Relaxed structures from a DFT study of the Σ73 (981)[-111] symmetric tilt grain boundary in fcc Ir

They can include metastable forms and reference structures, such as a clean host or a free molecule. Learned potentials proposed many of the starting structures, and made any amorphous part.

One form of the boundary (Ir150), relaxed in r2SCAN:
150
Lattice="6.6597 0 0 -2.2199 13.4116 0 0 0 24.4487" pbc="T T T"
Ir 1.09 11.068 0.056
Ir -1.121 12.629 0.295
Ir 5.561 0.783 0.503
Ir 3.35 2.344 0.743
Ir 1.129 3.897 0.883
Ir 5.561 5.476 1.003
Ir 3.323 7.028 1.102
Ir 1.09 8.591 1.2
Ir -1.129 10.154 1.356
Ir 3.315 11.715 1.54
Ir 1.119 13.292 1.76
Ir 1.129 1.441 1.984
Ir 5.572 3.015 2.152
Ir 3.338 4.549 2.307
Ir 1.107 6.091 2.41
Ir -1.12 7.673 2.506
Ir 3.309 9.225 2.595
Ir 1.078 10.809 2.719
Ir -1.134 12.367 2.973
Ir 5.569 0.52 3.211
Ir 3.367 2.087 3.432
Ir 1.133 3.63 3.614
Ir 5.548 5.186 3.738
Ir 3.33 6.726 3.808
Ir 1.089 8.307 3.881
Ir -1.145 9.884 4.066
Ir 3.338 11.422 4.201
Ir 1.096 13.023 4.393
Ir 1.176 1.153 4.649
Ir 5.56 2.742 4.851
Ir 3.338 4.225 5.12
Ir 1.113 5.817 5.155
Ir -1.114 7.427 5.199
Ir 3.32 8.97 5.229
Ir 1.035 10.517 5.297
Ir 6.145 0.895 6.511
Ir 3.488 1.779 6.511
Ir 1.133 3.377 6.511
Ir 5.55 4.972 6.511
Ir 3.344 6.579 6.511
Ir 1.086 8.15 6.511
Ir 4.65 10.945 6.511
Ir 2.54 12.38 6.511
Ir -0.406 12.789 6.511
Ir 1.035 10.517 7.726
Ir -1.114 7.427 7.824
Ir 3.32 8.97 7.794
Ir 3.338 4.225 7.903
Ir 1.113 5.817 7.868
Ir 5.56 2.742 8.172
Ir 1.176 1.153 8.374
Ir 1.096 13.023 8.63
Ir 3.338 11.422 8.822
Ir -1.145 9.884 8.957
Ir 1.089 8.307 9.142
Ir 3.33 6.726 9.215
Ir 5.548 5.186 9.285
Ir 1.133 3.63 9.409
Ir 3.367 2.087 9.591
Ir 5.569 0.52 9.812
Ir -1.134 12.367 10.05
Ir 1.078 10.809 10.304
Ir 3.309 9.225 10.428
Ir -1.12 7.673 10.517
Ir 1.107 6.091 10.613
Ir 3.338 4.549 10.716
Ir 5.572 3.015 10.871
Ir 1.129 1.441 11.039
Ir 1.119 13.292 11.263
Ir 3.315 11.715 11.483
Ir -1.129 10.154 11.667
Ir 1.09 8.591 11.823
Ir 3.323 7.028 11.921
Ir 5.561 5.476 12.02
Ir 1.129 3.897 12.14
Ir 3.35 2.344 12.28
Ir 5.561 0.783 12.52
Ir -1.121 12.629 12.728
Ir 1.09 11.068 12.967
Ir 3.311 9.514 13.107
Ir -1.121 7.936 13.227
Ir 1.116 6.383 13.326
Ir 3.35 4.821 13.424
Ir 5.569 3.258 13.58
Ir 1.125 1.697 13.765
Ir 3.32 0.12 13.984
Ir 3.311 11.971 14.209
Ir -1.132 10.397 14.377
Ir 1.102 8.862 14.531
Ir 3.333 7.321 14.634
Ir 5.56 5.739 14.73
Ir 1.131 4.186 14.819
Ir 3.362 2.602 14.943
Ir 5.573 1.045 15.197
Ir -1.129 12.891 15.436
Ir 1.073 11.325 15.656
Ir 3.307 9.782 15.839
Ir 1.11 6.685 16.032
Ir -1.108 8.226 15.963
Ir 3.351 5.104 16.105
Ir 5.585 3.528 16.291
Ir 1.102 1.99 16.425
Ir 3.344 0.388 16.618
Ir 3.264 12.259 16.873
Ir -1.12 10.669 17.075
Ir 1.102 9.187 17.345
Ir 5.554 5.985 17.423
Ir 3.327 7.595 17.379
Ir 3.405 2.895 17.522
Ir 1.12 4.442 17.454
Ir 4.845 0.622 18.736
Ir 1.899 1.032 18.736
Ir -0.21 2.467 18.736
Ir 3.354 5.261 18.736
Ir 1.096 6.833 18.736
Ir -1.11 8.44 18.736
Ir 3.307 10.034 18.736
Ir 0.952 11.633 18.736
Ir -1.705 12.517 18.736
Ir 3.405 2.895 19.95
Ir 1.12 4.442 20.018
Ir 5.554 5.985 20.049
Ir 3.327 7.595 20.093
Ir 1.102 9.187 20.127
Ir -1.12 10.669 20.396
Ir 3.264 12.259 20.599
Ir 3.344 0.388 20.854
Ir 1.102 1.99 21.046
Ir 5.585 3.528 21.181
Ir 3.351 5.104 21.367
Ir 1.11 6.685 21.44
Ir -1.108 8.226 21.509
Ir 3.307 9.782 21.633
Ir 1.073 11.325 21.815
Ir -1.129 12.891 22.036
Ir 5.573 1.045 22.274
Ir 3.362 2.602 22.528
Ir 1.131 4.186 22.652
Ir 5.56 5.739 22.741
Ir 3.333 7.321 22.837
Ir 1.102 8.862 22.94
Ir -1.132 10.397 23.095
Ir 3.311 11.971 23.263
Ir 3.32 0.12 23.488
Ir 1.125 1.697 23.707
Ir 5.569 3.258 23.892
Ir 3.35 4.821 24.047
Ir 1.116 6.383 24.146
Ir -1.121 7.936 24.245
Ir 3.311 9.514 24.365

One form of the boundary (Ir150), relaxed in r2SCAN:
150
Lattice="6.6597 0 0 -2.2199 13.4116 0 0 0 24.4244" pbc="T T T"
Ir 3.335 13.089 0.04
Ir 3.327 1.235 0.103
Ir 1.101 2.802 0.204
Ir 5.538 4.355 0.334
Ir 3.319 5.913 0.57
Ir 1.121 7.499 0.897
Ir -1.098 9.056 1.133
Ir 3.339 10.61 1.263
Ir 1.105 0.323 1.426
Ir 1.112 12.177 1.363
Ir 5.54 1.887 1.506
Ir 3.328 3.46 1.61
Ir 1.106 5.01 1.759
Ir 5.553 6.598 2.097
Ir 3.34 8.163 2.412
Ir 1.121 9.708 2.565
Ir -1.111 11.25 2.678
Ir 3.333 0.966 2.813
Ir 3.329 12.805 2.759
Ir 1.11 2.532 2.885
Ir 5.524 4.122 3.003
Ir 3.314 5.67 3.285
Ir 1.11 7.248 3.639
Ir -1.1 8.796 3.85
Ir 3.331 10.328 4.025
Ir 1.117 0.04 4.144
Ir 1.109 11.887 4.104
Ir 5.557 1.628 4.186
Ir 3.329 3.207 4.246
Ir 1.07 4.744 4.349
Ir 5.522 6.335 4.817
Ir 3.337 7.852 5.125
Ir 1.086 9.405 5.362
Ir 3.335 0.766 5.503
Ir 1.122 2.338 5.53
Ir -1.106 10.979 5.455
Ir 3.336 12.561 5.487
Ir 5.564 3.884 5.595
Ir 5.562 1.493 6.839
Ir 3.356 3.14 6.839
Ir 1.338 4.716 6.839
Ir 3.85 5.834 6.839
Ir 1.399 7.211 6.839
Ir -1.146 8.233 6.839
Ir 3.353 10.119 6.839
Ir 1.117 11.711 6.839
Ir -1.084 13.316 6.839
Ir 1.122 2.338 8.148
Ir 5.564 3.884 8.083
Ir 3.335 0.766 8.175
Ir -1.106 10.979 8.224
Ir 3.336 12.561 8.191
Ir 1.086 9.405 8.316
Ir 3.337 7.852 8.553
Ir 5.522 6.335 8.861
Ir 1.07 4.744 9.33
Ir 3.329 3.207 9.432
Ir 1.117 0.04 9.535
Ir 5.557 1.628 9.492
Ir 1.109 11.887 9.575
Ir 3.331 10.328 9.654
Ir -1.1 8.796 9.829
Ir 1.11 7.248 10.04
Ir 3.314 5.67 10.394
Ir 5.524 4.122 10.675
Ir 1.11 2.532 10.794
Ir 3.333 0.966 10.866
Ir 3.329 12.805 10.92
Ir -1.111 11.25 11.001
Ir 1.121 9.708 11.114
Ir 3.34 8.163 11.266
Ir 5.553 6.598 11.582
Ir 1.106 5.01 11.919
Ir 3.328 3.46 12.069
Ir 5.54 1.887 12.173
Ir 1.105 0.323 12.252
Ir 1.112 12.177 12.315
Ir 3.339 10.61 12.416
Ir -1.098 9.056 12.546
Ir 1.121 7.499 12.782
Ir 3.319 5.913 13.109
Ir 5.538 4.355 13.345
Ir 1.101 2.802 13.475
Ir 3.327 1.235 13.576
Ir 3.335 13.089 13.638
Ir -1.1 11.524 13.718
Ir 1.112 9.951 13.822
Ir 3.334 8.402 13.972
Ir -1.113 6.813 14.309
Ir 1.099 5.248 14.625
Ir 3.319 3.703 14.777
Ir 5.55 2.161 14.89
Ir 1.111 0.606 14.971
Ir 1.106 12.446 15.025
Ir 3.329 10.879 15.097
Ir -1.085 9.29 15.215
Ir 1.126 7.742 15.497
Ir 3.33 6.164 15.851
Ir 5.54 4.616 16.062
Ir 1.109 3.084 16.237
Ir 3.33 1.525 16.316
Ir -1.117 11.784 16.398
Ir 3.323 13.371 16.356
Ir 1.111 10.204 16.459
Ir 3.37 8.667 16.561
Ir -1.082 7.077 17.03
Ir 1.103 5.559 17.338
Ir 3.353 4.007 17.574
Ir 1.104 0.851 17.699
Ir 5.546 2.433 17.667
Ir 3.318 11.074 17.743
Ir 1.105 12.645 17.716
Ir -1.125 9.527 17.808
Ir 5.524 0.096 19.052
Ir 3.323 1.7 19.052
Ir 1.087 3.293 19.052
Ir 5.586 5.179 19.052
Ir 3.041 6.2 19.052
Ir 0.59 7.578 19.052
Ir 3.102 8.696 19.052
Ir 1.083 10.271 19.052
Ir -1.122 11.918 19.052
Ir -1.125 9.527 20.295
Ir 1.104 0.851 20.404
Ir 5.546 2.433 20.436
Ir 3.318 11.074 20.36
Ir 1.105 12.645 20.387
Ir 3.353 4.007 20.529
Ir 1.103 5.559 20.765
Ir -1.082 7.077 21.073
Ir 3.37 8.667 21.542
Ir 1.111 10.204 21.644
Ir -1.117 11.784 21.705
Ir 3.323 13.371 21.747
Ir 3.33 1.525 21.787
Ir 1.109 3.084 21.866
Ir 5.54 4.616 22.041
Ir 3.33 6.164 22.252
Ir 1.126 7.742 22.606
Ir -1.085 9.29 22.888
Ir 3.329 10.879 23.006
Ir 1.111 0.606 23.132
Ir 1.106 12.446 23.078
Ir 5.55 2.161 23.213
Ir 3.319 3.703 23.326
Ir 1.099 5.248 23.478
Ir -1.113 6.813 23.794
Ir 3.334 8.402 24.131
Ir 1.112 9.951 24.281
Ir -1.1 11.524 24.385

One form of the boundary (Ir148), relaxed in r2SCAN:
148
Lattice="6.6597 0 0 -2.2199 13.4116 0 0 0 24.1634" pbc="T T T"
Ir 1.108 9.817 0.152
Ir -1.112 11.386 0.28
Ir 3.33 12.949 0.349
Ir 3.324 1.11 0.419
Ir 1.115 2.689 0.522
Ir 5.56 4.242 0.659
Ir 3.336 5.81 0.939
Ir 1.111 7.365 1.217
Ir -1.103 8.918 1.431
Ir 3.321 10.457 1.572
Ir 1.117 0.178 1.729
Ir 1.109 12.014 1.671
Ir 5.558 1.753 1.792
Ir 3.315 3.345 1.907
Ir 1.104 4.89 2.174
Ir 5.548 6.45 2.455
Ir 3.331 7.998 2.659
Ir 1.106 9.526 2.901
Ir -1.116 11.083 3.008
Ir 3.345 0.838 3.094
Ir 3.337 12.655 3.051
Ir 1.121 2.424 3.15
Ir 5.521 3.968 3.25
Ir 3.309 5.552 3.679
Ir 1.117 7.052 3.967
Ir -1.146 8.592 4.21
Ir 3.326 10.157 4.35
Ir 5.571 1.548 4.432
Ir 1.115 11.755 4.39
Ir -1.103 13.379 4.406
Ir 3.358 3.102 4.495
Ir 3.347 0.699 5.737
Ir 1.152 2.353 5.737
Ir 5.82 3.951 5.737
Ir 1.651 5.078 5.737
Ir -0.757 6.453 5.737
Ir 3.29 7.42 5.737
Ir 1.122 9.302 5.737
Ir -1.107 10.886 5.737
Ir 3.359 12.507 5.737
Ir 5.571 1.548 7.041
Ir 3.358 3.102 6.979
Ir 3.326 10.157 7.124
Ir 1.115 11.755 7.084
Ir -1.103 13.379 7.067
Ir -1.146 8.592 7.263
Ir 1.117 7.052 7.507
Ir 3.309 5.552 7.795
Ir 5.521 3.968 8.224
Ir 1.121 2.424 8.324
Ir 3.345 0.838 8.38
Ir 3.337 12.655 8.422
Ir -1.116 11.083 8.466
Ir 1.106 9.526 8.573
Ir 3.331 7.998 8.815
Ir 5.548 6.45 9.018
Ir 1.104 4.89 9.3
Ir 3.315 3.345 9.566
Ir 1.117 0.178 9.745
Ir 5.558 1.753 9.682
Ir 1.109 12.014 9.802
Ir 3.321 10.457 9.901
Ir -1.103 8.918 10.042
Ir 1.111 7.365 10.257
Ir 3.336 5.81 10.535
Ir 5.56 4.242 10.815
Ir 1.115 2.689 10.952
Ir 3.324 1.11 11.055
Ir 3.33 12.949 11.124
Ir -1.112 11.386 11.194
Ir 1.108 9.817 11.322
Ir 3.33 8.261 11.53
Ir -1.11 6.706 11.778
Ir 1.11 5.15 12.025
Ir 3.331 3.595 12.234
Ir 1.11 0.463 12.431
Ir 5.551 2.026 12.361
Ir 1.116 12.302 12.501
Ir 3.325 10.722 12.603
Ir -1.121 9.17 12.741
Ir 1.104 7.602 13.021
Ir 3.328 6.047 13.299
Ir 5.543 4.493 13.513
Ir 1.119 2.954 13.654
Ir 3.331 1.397 13.753
Ir 3.323 13.233 13.811
Ir -1.118 11.659 13.874
Ir 1.125 10.066 13.989
Ir 3.336 8.522 14.255
Ir -1.109 6.962 14.537
Ir 1.108 5.413 14.741
Ir 3.334 3.885 14.983
Ir 1.103 0.757 15.133
Ir 5.556 2.329 15.089
Ir 3.319 10.987 15.232
Ir 1.095 12.574 15.175
Ir -1.081 9.443 15.332
Ir 1.131 7.86 15.761
Ir 3.322 6.36 16.049
Ir 5.586 4.82 16.292
Ir 1.114 3.254 16.431
Ir 5.542 0.033 16.488
Ir 3.324 1.657 16.471
Ir -1.131 11.863 16.514
Ir 1.082 10.31 16.576
Ir 1.081 0.905 17.819
Ir 5.547 2.525 17.819
Ir 3.317 4.11 17.819
Ir 1.15 5.992 17.819
Ir 5.197 6.959 17.819
Ir 2.788 8.333 17.819
Ir -1.38 9.461 17.819
Ir 3.288 11.058 17.819
Ir 1.093 12.713 17.819
Ir 5.542 0.033 19.149
Ir 1.082 10.31 19.061
Ir -1.131 11.863 19.123
Ir 3.324 1.657 19.166
Ir 1.114 3.254 19.206
Ir 5.586 4.82 19.345
Ir 3.322 6.36 19.588
Ir 1.131 7.86 19.876
Ir -1.081 9.443 20.306
Ir 3.319 10.987 20.405
Ir 1.103 0.757 20.504
Ir 5.556 2.329 20.548
Ir 1.095 12.574 20.462
Ir 3.334 3.885 20.654
Ir 1.108 5.413 20.896
Ir -1.109 6.962 21.1
Ir 3.336 8.522 21.382
Ir 1.125 10.066 21.648
Ir -1.118 11.659 21.763
Ir 3.323 13.233 21.826
Ir 3.331 1.397 21.884
Ir 1.119 2.954 21.983
Ir 5.543 4.493 22.124
Ir 3.328 6.047 22.338
Ir 1.104 7.602 22.616
Ir -1.121 9.17 22.896
Ir 3.325 10.722 23.034
Ir 1.116 12.302 23.136
Ir 1.11 0.463 23.206
Ir 5.551 2.026 23.276
Ir 3.331 3.595 23.403
Ir 1.11 5.15 23.612
Ir -1.11 6.706 23.859
Ir 3.33 8.261 24.107

One form of the boundary (Ir150), relaxed in r2SCAN:
150
Lattice="6.6597 0 0 -2.2199 13.4116 0 0 0 24.46" pbc="T T T"
Ir -0.039 1.167 0.208
Ir 4.339 2.742 0.227
Ir 2.057 4.318 0.249
Ir -0.254 5.816 0.25
Ir 0.221 8.363 0.215
Ir 4.549 9.885 0.193
Ir 2.289 11.468 0.208
Ir 0.017 13.037 0.217
Ir 4.636 7.555 1.535
Ir 4.428 0.387 1.571
Ir 2.156 1.957 1.588
Ir -0.118 3.528 1.59
Ir 4.234 5.045 1.608
Ir 1.925 6.592 1.609
Ir 2.384 9.136 1.575
Ir 0.092 10.677 1.563
Ir 4.484 12.238 1.575
Ir -0.036 1.166 2.928
Ir 4.363 2.75 2.942
Ir 0.196 8.267 2.895
Ir 4.563 9.854 2.911
Ir 2.299 11.432 2.929
Ir 0.02 13.003 2.93
Ir 2.079 4.332 2.956
Ir 4.699 7.556 4.234
Ir 4.44 0.359 4.281
Ir 2.171 1.919 4.292
Ir -0.116 3.467 4.275
Ir 4.297 5.053 4.305
Ir 0.351 6.013 4.275
Ir 2.387 9.066 4.272
Ir 0.11 10.636 4.27
Ir 4.489 12.205 4.285
Ir -0.027 1.138 5.64
Ir 4.369 2.714 5.644
Ir 2.051 4.244 5.636
Ir 2.544 6.784 5.615
Ir 0.196 8.283 5.624
Ir 4.586 9.855 5.637
Ir 2.3 11.416 5.639
Ir 0.022 12.959 5.65
Ir 4.44 0.343 6.993
Ir 2.167 1.916 6.993
Ir -0.129 3.455 7.009
Ir 4.295 5.023 7.012
Ir 0.307 5.998 6.982
Ir 4.713 7.568 7.032
Ir 2.383 9.067 7.001
Ir 0.111 10.642 7.013
Ir 4.487 12.2 7.001
Ir 2.051 4.237 8.346
Ir -0.038 1.146 8.36
Ir 4.371 2.714 8.364
Ir 2.516 6.783 8.389
Ir 0.208 8.265 8.384
Ir 4.581 9.866 8.375
Ir 2.302 11.43 8.364
Ir 0.02 12.993 8.368
Ir 4.427 0.369 9.721
Ir 2.147 1.934 9.709
Ir -0.12 3.531 9.705
Ir 4.223 5.028 9.706
Ir 2.37 9.095 9.728
Ir 0.106 10.658 9.728
Ir 4.49 12.217 9.718
Ir 4.695 7.569 9.762
Ir -0.043 1.146 11.086
Ir 4.346 2.729 11.075
Ir 2.034 4.242 11.059
Ir -0.217 5.824 11.052
Ir 2.426 6.799 11.102
Ir 0.209 8.364 11.089
Ir 4.558 9.89 11.108
Ir 2.288 11.451 11.081
Ir 0.019 13.01 11.086
Ir 4.423 0.375 12.447
Ir 2.15 1.944 12.438
Ir -0.109 3.526 12.423
Ir 4.219 5.048 12.445
Ir 4.479 12.245 12.438
Ir 4.694 7.595 12.48
Ir 2.383 9.093 12.479
Ir 0.101 10.67 12.457
Ir -0.044 1.174 13.805
Ir 4.348 2.734 13.793
Ir 2.056 4.275 13.805
Ir -0.196 5.856 13.765
Ir 2.514 6.819 13.839
Ir 0.206 8.367 13.838
Ir 4.558 9.884 13.82
Ir 2.284 11.454 13.817
Ir 0.012 13.025 13.801
Ir -0.123 3.557 15.141
Ir 4.244 5.145 15.125
Ir 4.419 0.408 15.16
Ir 2.141 1.979 15.159
Ir 2.361 9.08 15.186
Ir 0.077 10.662 15.172
Ir 4.476 12.246 15.158
Ir -0.05 1.207 16.515
Ir 4.33 2.776 16.5
Ir 2.053 4.346 16.502
Ir -0.259 5.856 16.464
Ir 4.088 7.399 16.505
Ir 0.143 8.358 16.535
Ir 4.556 9.945 16.505
Ir 2.268 11.492 16.522
Ir 0 13.053 16.511
Ir 1.896 6.628 17.845
Ir 4.417 0.452 17.88
Ir 2.14 1.996 17.869
Ir -0.146 3.556 17.867
Ir 4.244 5.129 17.854
Ir 2.388 9.167 17.866
Ir 0.071 10.697 17.874
Ir 4.466 12.274 17.87
Ir -0.047 1.212 19.231
Ir 4.329 2.769 19.243
Ir 2.056 4.344 19.231
Ir 4.133 7.414 19.212
Ir 0.145 8.389 19.242
Ir 4.569 9.957 19.239
Ir 2.273 11.496 19.223
Ir 0 13.068 19.223
Ir -0.274 5.844 19.262
Ir 4.42 0.419 20.598
Ir 2.138 1.981 20.594
Ir -0.141 3.545 20.605
Ir 4.232 5.147 20.614
Ir 1.924 6.628 20.619
Ir 2.389 9.175 20.576
Ir 0.069 10.697 20.594
Ir 4.478 12.266 20.59
Ir -0.05 1.195 21.948
Ir 0.217 8.384 21.936
Ir 4.56 9.88 21.935
Ir 2.293 11.477 21.939
Ir 4.334 2.754 21.958
Ir 2.07 4.316 21.958
Ir -0.255 5.842 21.992
Ir 0.012 13.043 21.951
Ir 4.421 0.402 23.316
Ir 2.152 1.961 23.311
Ir -0.118 3.522 23.338
Ir 4.231 5.048 23.319
Ir 2.013 6.612 23.332
Ir 4.657 7.587 23.282
Ir 2.406 9.169 23.289
Ir 0.094 10.682 23.305
Ir 4.483 12.266 23.316

One form of the boundary (Ir152), relaxed in r2SCAN:
152
Lattice="6.6597 0 0 -2.2199 13.4116 0 0 0 24.7071" pbc="T T T"
Ir 1.137 9.713 0.084
Ir -1.1 11.27 0.218
Ir 3.323 12.812 0.302
Ir 3.317 0.95 0.378
Ir 1.086 2.515 0.47
Ir 5.524 4.095 0.572
Ir 3.301 5.653 0.711
Ir 1.124 7.258 1.157
Ir -1.07 8.799 1.354
Ir 3.355 10.359 1.509
Ir 1.099 0.035 1.721
Ir 1.111 11.889 1.652
Ir 5.53 1.602 1.766
Ir 3.292 3.182 1.829
Ir 1.058 4.727 1.994
Ir 5.531 6.321 2.324
Ir 3.43 7.938 2.608
Ir 1.104 9.445 2.803
Ir 3.318 0.71 3.095
Ir 1.095 2.299 3.145
Ir -1.106 10.937 3.055
Ir 3.335 12.521 3.084
Ir 5.511 3.848 3.176
Ir 3.225 5.41 3.267
Ir 3.313 3.018 4.45
Ir 0.498 5.496 4.44
Ir 1.123 11.693 4.446
Ir -1.124 13.306 4.449
Ir 5.548 1.47 4.451
Ir 1.709 7.552 4.453
Ir 3.355 10.055 4.456
Ir -1.028 8.533 4.64
Ir 3.258 5.4 5.632
Ir 5.513 3.858 5.719
Ir 3.322 0.716 5.807
Ir 1.096 2.302 5.756
Ir 3.335 12.534 5.822
Ir -1.1 10.98 5.867
Ir 1.129 9.465 6.106
Ir 3.413 7.939 6.305
Ir 5.559 6.349 6.526
Ir 1.061 4.738 6.898
Ir 5.536 1.615 7.137
Ir 3.295 3.187 7.071
Ir 1.103 0.039 7.179
Ir 1.119 11.904 7.26
Ir 3.357 10.376 7.4
Ir -1.066 8.808 7.51
Ir 1.133 7.263 7.751
Ir 3.304 5.667 8.183
Ir 5.529 4.101 8.332
Ir 1.091 2.53 8.432
Ir 3.32 0.96 8.524
Ir 3.326 12.821 8.6
Ir -1.093 11.281 8.692
Ir 1.139 9.722 8.821
Ir 3.36 8.177 9.006
Ir 5.553 6.596 9.268
Ir 1.083 5.014 9.547
Ir 3.304 3.45 9.731
Ir 5.533 1.886 9.836
Ir 1.107 0.321 9.92
Ir 1.126 12.178 10.021
Ir 3.361 10.627 10.122
Ir -1.08 9.068 10.243
Ir 1.134 7.512 10.427
Ir 3.311 5.908 10.826
Ir 5.527 4.354 10.999
Ir 1.083 2.793 11.13
Ir 3.32 1.245 11.24
Ir 3.337 13.101 11.334
Ir -1.09 11.53 11.421
Ir 1.141 9.97 11.521
Ir 3.364 8.411 11.698
Ir -1.111 6.825 11.975
Ir 1.087 5.245 12.249
Ir 3.302 3.698 12.437
Ir 5.54 2.141 12.571
Ir 1.117 0.6 12.655
Ir 1.123 12.461 12.732
Ir 3.354 10.896 12.823
Ir -1.084 9.316 12.925
Ir 1.139 7.758 13.065
Ir 3.316 6.153 13.51
Ir 5.51 4.613 13.707
Ir 1.085 3.052 13.862
Ir 3.329 1.523 14.006
Ir -1.09 11.809 14.12
Ir 3.341 13.376 14.075
Ir 1.148 10.23 14.183
Ir 3.382 8.685 14.348
Ir -1.091 7.091 14.678
Ir 1.01 5.474 14.962
Ir 3.336 3.966 15.157
Ir 1.105 0.891 15.438
Ir 5.546 2.474 15.409
Ir 1.122 12.702 15.449
Ir -1.071 9.564 15.53
Ir 3.345 11.113 15.499
Ir 1.215 8.001 15.621
Ir 5.564 0.106 16.802
Ir 3.317 1.719 16.8
Ir 1.085 3.357 16.81
Ir 2.731 5.86 16.807
Ir 3.942 7.915 16.793
Ir 1.126 10.393 16.803
Ir -1.108 11.941 16.804
Ir 5.468 4.879 16.994
Ir 1.182 8.011 17.985
Ir -1.073 9.553 18.072
Ir 3.344 11.11 18.11
Ir 1.105 0.878 18.176
Ir 5.539 2.432 18.22
Ir 1.118 12.696 18.161
Ir 3.311 3.947 18.46
Ir 1.026 5.473 18.658
Ir -1.119 7.063 18.88
Ir 3.379 8.674 19.252
Ir 1.145 10.224 19.424
Ir -1.096 11.796 19.491
Ir 3.337 13.373 19.533
Ir 3.321 1.508 19.614
Ir 1.083 3.036 19.754
Ir 5.505 4.603 19.863
Ir 3.307 6.149 20.105
Ir 1.136 7.745 20.537
Ir -1.089 9.311 20.686
Ir 3.349 10.881 20.786
Ir 1.12 12.452 20.877
Ir 1.114 0.591 20.953
Ir 5.533 2.13 21.045
Ir 3.301 3.69 21.174
Ir 1.08 5.234 21.36
Ir -1.113 6.816 21.622
Ir 3.357 8.398 21.901
Ir 1.136 9.961 22.085
Ir -1.093 11.526 22.189
Ir 3.333 13.091 22.273
Ir 3.314 1.233 22.375
Ir 1.079 2.784 22.476
Ir 5.52 4.344 22.597
Ir 3.306 5.9 22.781
Ir 1.128 7.504 23.179
Ir -1.087 9.057 23.353
Ir 3.356 10.619 23.484
Ir 1.12 12.166 23.594
Ir 1.103 0.31 23.687
Ir 5.53 1.882 23.774
Ir 3.299 3.441 23.875
Ir 1.076 5.001 24.052
Ir 5.551 6.586 24.328
Ir 3.353 8.167 24.603

One form of the boundary (Ir146), relaxed in r2SCAN:
146
Lattice="6.6597 0 0 -2.2199 13.4116 0 0 0 23.9087" pbc="T T T"
Ir 1.106 9.807 0.112
Ir -1.115 11.381 0.245
Ir 3.325 12.955 0.327
Ir 3.321 1.114 0.41
Ir 1.107 2.677 0.564
Ir 5.563 4.244 0.716
Ir 3.339 5.807 0.916
Ir 1.118 7.36 1.195
Ir -1.102 8.915 1.394
Ir 3.322 10.454 1.504
Ir 1.101 12.003 1.63
Ir 1.113 0.187 1.717
Ir 5.547 1.765 1.789
Ir 3.322 3.354 1.916
Ir 1.105 4.893 2.185
Ir 5.563 6.443 2.418
Ir 3.338 7.993 2.615
Ir 1.106 9.513 2.85
Ir -1.12 11.066 2.95
Ir 3.334 12.648 2.994
Ir 3.333 0.843 3.064
Ir 1.106 2.426 3.263
Ir 5.535 3.974 3.388
Ir 3.367 5.545 3.623
Ir 1.104 7.04 3.933
Ir -1.131 8.53 4.244
Ir 3.331 10.133 4.286
Ir 1.111 11.74 4.32
Ir 5.574 1.507 4.393
Ir -1.103 13.351 4.364
Ir 3.29 3.065 4.475
Ir 3.334 0.669 5.66
Ir -0.046 3.655 5.66
Ir 1.897 5.132 5.66
Ir -0.858 6.21 5.66
Ir 3.352 7.529 5.66
Ir 1.129 9.282 5.66
Ir -1.117 10.905 5.66
Ir 3.35 12.503 5.66
Ir 3.29 3.065 6.844
Ir 5.574 1.507 6.926
Ir 3.331 10.133 7.033
Ir 1.111 11.74 6.999
Ir -1.103 13.351 6.955
Ir -1.131 8.53 7.076
Ir 1.104 7.04 7.387
Ir 3.367 5.545 7.696
Ir 5.535 3.974 7.931
Ir 1.106 2.426 8.056
Ir 3.333 0.843 8.255
Ir 3.334 12.648 8.325
Ir -1.12 11.066 8.369
Ir 1.106 9.513 8.469
Ir 3.338 7.993 8.704
Ir 5.563 6.443 8.901
Ir 1.105 4.893 9.134
Ir 3.322 3.354 9.403
Ir 5.547 1.765 9.53
Ir 1.113 0.187 9.603
Ir 1.101 12.003 9.689
Ir 3.322 10.454 9.815
Ir -1.102 8.915 9.925
Ir 1.118 7.36 10.124
Ir 3.339 5.807 10.403
Ir 5.563 4.244 10.603
Ir 1.107 2.677 10.755
Ir 3.321 1.114 10.909
Ir 3.325 12.955 10.992
Ir -1.115 11.381 11.074
Ir 1.106 9.807 11.207
Ir 3.334 8.264 11.423
Ir -1.11 6.706 11.637
Ir 1.106 5.148 11.85
Ir 3.334 3.605 12.066
Ir 5.555 2.031 12.2
Ir 1.115 0.456 12.282
Ir 1.119 12.297 12.365
Ir 3.333 10.734 12.518
Ir -1.123 9.167 12.671
Ir 1.101 7.604 12.87
Ir 3.322 6.051 13.15
Ir 5.542 4.496 13.348
Ir 1.118 2.957 13.458
Ir 3.339 1.409 13.584
Ir -1.108 11.647 13.743
Ir 3.327 13.224 13.671
Ir 1.118 10.058 13.871
Ir 3.335 8.519 14.14
Ir -1.124 6.968 14.373
Ir 1.102 5.418 14.57
Ir 3.334 3.898 14.805
Ir 1.105 0.763 14.948
Ir 5.56 2.346 14.905
Ir 1.106 12.569 15.019
Ir 3.333 10.986 15.218
Ir -1.095 9.438 15.342
Ir 1.073 7.867 15.578
Ir 3.336 6.371 15.887
Ir 1.109 3.279 16.24
Ir 5.571 4.881 16.198
Ir 5.543 0.06 16.318
Ir 3.328 1.672 16.275
Ir -1.134 11.904 16.348
Ir 1.15 10.346 16.429
Ir 1.089 0.908 17.614
Ir 5.556 2.507 17.614
Ir 3.311 4.13 17.614
Ir 1.088 5.883 17.614
Ir 5.298 7.201 17.614
Ir 2.543 8.28 17.614
Ir 4.485 9.757 17.614
Ir 1.105 12.743 17.614
Ir 1.15 10.346 18.798
Ir 5.543 0.06 18.91
Ir -1.134 11.904 18.88
Ir 3.328 1.672 18.953
Ir 1.109 3.279 18.988
Ir 5.571 4.881 19.03
Ir 3.336 6.371 19.341
Ir 1.073 7.867 19.65
Ir -1.095 9.438 19.886
Ir 3.333 10.986 20.01
Ir 1.106 12.569 20.209
Ir 1.105 0.763 20.28
Ir 5.56 2.346 20.323
Ir 3.334 3.898 20.423
Ir 1.102 5.418 20.658
Ir -1.124 6.968 20.855
Ir 3.335 8.519 21.088
Ir 1.118 10.058 21.357
Ir -1.108 11.647 21.485
Ir 3.339 1.409 21.644
Ir 3.327 13.224 21.557
Ir 1.118 2.957 21.77
Ir 5.542 4.496 21.88
Ir 3.322 6.051 22.078
Ir 1.101 7.604 22.358
Ir -1.123 9.167 22.557
Ir 3.333 10.734 22.71
Ir 1.115 0.456 22.946
Ir 1.119 12.297 22.863
Ir 5.555 2.031 23.028
Ir 3.334 3.605 23.162
Ir 1.106 5.148 23.378
Ir -1.11 6.706 23.591
Ir 3.334 8.264 23.805
